Relaxed surfaces of MgIrO4 (P21/c)

Miller indices refer to the conventional cell with roughly a = 5.6 Å, b = 4.6 Å, c = 5.5 Å, beta = 112.5°. A slab's termination, or an adsorbate's site, needn't be the most stable one. Unless it was free, the lattice is the bulk crystal's, which may come from another functional.

A (11-1) slab with C added as an adsorbate (CIr12Mg12O48, net moment 1.8 μB), relaxed in RPBE with the first 46 atoms held:
73
Lattice="7.2701 0 0 -2.1972 11.3861 0 0 0 23.6498" pbc="T T F"
O 5.011 2.876 5.893
O 0.277 8.57 5.893
O 5.948 5.488 6.044
O 1.214 11.181 6.044
O 6.076 0.252 6.912
O 1.342 5.945 6.912
O 2.352 2.409 6.974
O 4.888 8.102 6.974
Ir 5.474 4.116 7.149
Ir 0.741 9.809 7.149
Mg 4.218 1.34 7.165
O 0.03 3.348 7.183
O 3.652 4.962 7.176
Mg -0.515 7.033 7.165
O 2.566 9.041 7.183
O -1.081 10.655 7.176
Mg 0.58 1.303 7.321
Mg 3.116 6.996 7.321
Ir 1.843 4.181 7.396
Ir 4.38 9.874 7.396
O 4.908 2.887 8.499
O 0.174 8.58 8.499
O 6.047 5.522 8.599
O 1.314 11.215 8.599
O 1.746 4.262 9.239
O 4.282 9.955 9.239
O 0.396 1.276 9.321
O 2.932 6.969 9.321
O 2.915 1.706 10.471
O 5.451 7.399 10.471
O 5.307 0.682 10.584
Mg 1.104 2.747 10.575
Mg 4.739 2.747 10.575
O 4.172 4.812 10.566
Ir 2.372 5.594 10.575
Ir 6.007 5.594 10.575
O 0.573 6.375 10.584
Mg 0.005 8.44 10.575
Mg 3.641 8.44 10.575
O -0.562 10.506 10.566
Ir 1.274 11.287 10.575
Ir 4.909 11.287 10.575
O -0.707 3.788 10.679
O 1.83 9.481 10.679
O 1.813 4.218 11.828
O 4.349 9.911 11.828
O 0.342 1.114 11.862
O 2.997 6.927 11.91
O 5.954 5.676 12.541
O -0.166 8.252 12.638
O 1.265 11.359 12.566
O 4.487 2.565 12.69
Mg 1.59 4.149 13.801
Ir 2.899 6.999 13.758
Mg 4.199 9.908 13.82
Mg 0.484 9.862 13.938
O -0.175 3.158 14.043
Mg 5.301 4.141 13.964
O 1.091 6.214 13.983
Ir -0.729 7.069 14.011
O 4.714 7.84 13.968
O 5.822 0.51 14.105
Ir 4.019 1.364 14.07
O 2.178 2.156 14.107
O 3.406 5.235 14.212
O 2.383 8.771 14.153
O -1.302 10.848 14.181
Ir 0.367 1.328 14.501
O 3.438 0.021 15.13
O 6.042 5.707 15.1
O 4.565 2.574 15.302
O -0.246 8.293 15.258
C 0.328 1.372 16.208

A (11-1) slab with C added as an adsorbate (CIr12Mg12O48, net moment 1.3 μB), relaxed in RPBE with the first 46 atoms held:
73
Lattice="7.2701 0 0 -2.1972 11.3861 0 0 0 23.6498" pbc="T T F"
O 5.011 2.876 5.893
O 0.277 8.57 5.893
O 5.948 5.488 6.044
O 1.214 11.181 6.044
O 6.076 0.252 6.912
O 1.342 5.945 6.912
O 2.352 2.409 6.974
O 4.888 8.102 6.974
Ir 5.474 4.116 7.149
Ir 0.741 9.809 7.149
Mg 4.218 1.34 7.165
O 0.03 3.348 7.183
O 3.652 4.962 7.176
Mg -0.515 7.033 7.165
O 2.566 9.041 7.183
O -1.081 10.655 7.176
Mg 0.58 1.303 7.321
Mg 3.116 6.996 7.321
Ir 1.843 4.181 7.396
Ir 4.38 9.874 7.396
O 4.908 2.887 8.499
O 0.174 8.58 8.499
O 6.047 5.522 8.599
O 1.314 11.215 8.599
O 1.746 4.262 9.239
O 4.282 9.955 9.239
O 0.396 1.276 9.321
O 2.932 6.969 9.321
O 2.915 1.706 10.471
O 5.451 7.399 10.471
O 5.307 0.682 10.584
Mg 1.104 2.747 10.575
Mg 4.739 2.747 10.575
O 4.172 4.812 10.566
Ir 2.372 5.594 10.575
Ir 6.007 5.594 10.575
O 0.573 6.375 10.584
Mg 0.005 8.44 10.575
Mg 3.641 8.44 10.575
O -0.562 10.506 10.566
Ir 1.274 11.287 10.575
Ir 4.909 11.287 10.575
O -0.707 3.788 10.679
O 1.83 9.481 10.679
O 1.813 4.218 11.828
O 4.349 9.911 11.828
O 0.473 1.227 11.916
O 3 6.918 11.923
O 5.996 5.681 12.559
O 1.147 11.251 12.616
O -0.151 8.345 12.672
O 4.57 2.804 12.778
Ir 3.989 1.322 13.72
O 5.788 0.519 13.841
Ir 0.348 1.32 13.759
Mg 1.631 4.191 13.827
Ir 2.92 7 13.767
Mg 4.207 9.854 13.819
O 2.189 2.138 13.895
Mg 5.327 4.329 13.921
O 1.109 6.227 13.978
Ir -0.706 7.074 14.012
O 4.735 7.826 13.973
Mg 0.513 9.759 14.041
O 2.422 8.792 14.192
O -0.163 3.056 14.313
O 3.416 5.211 14.263
O -1.357 10.976 14.354
O 6.106 5.706 15.163
O -0.259 8.313 15.295
O 1.311 11.227 15.537
C 3.899 1 15.805
O 4.174 1.781 16.668
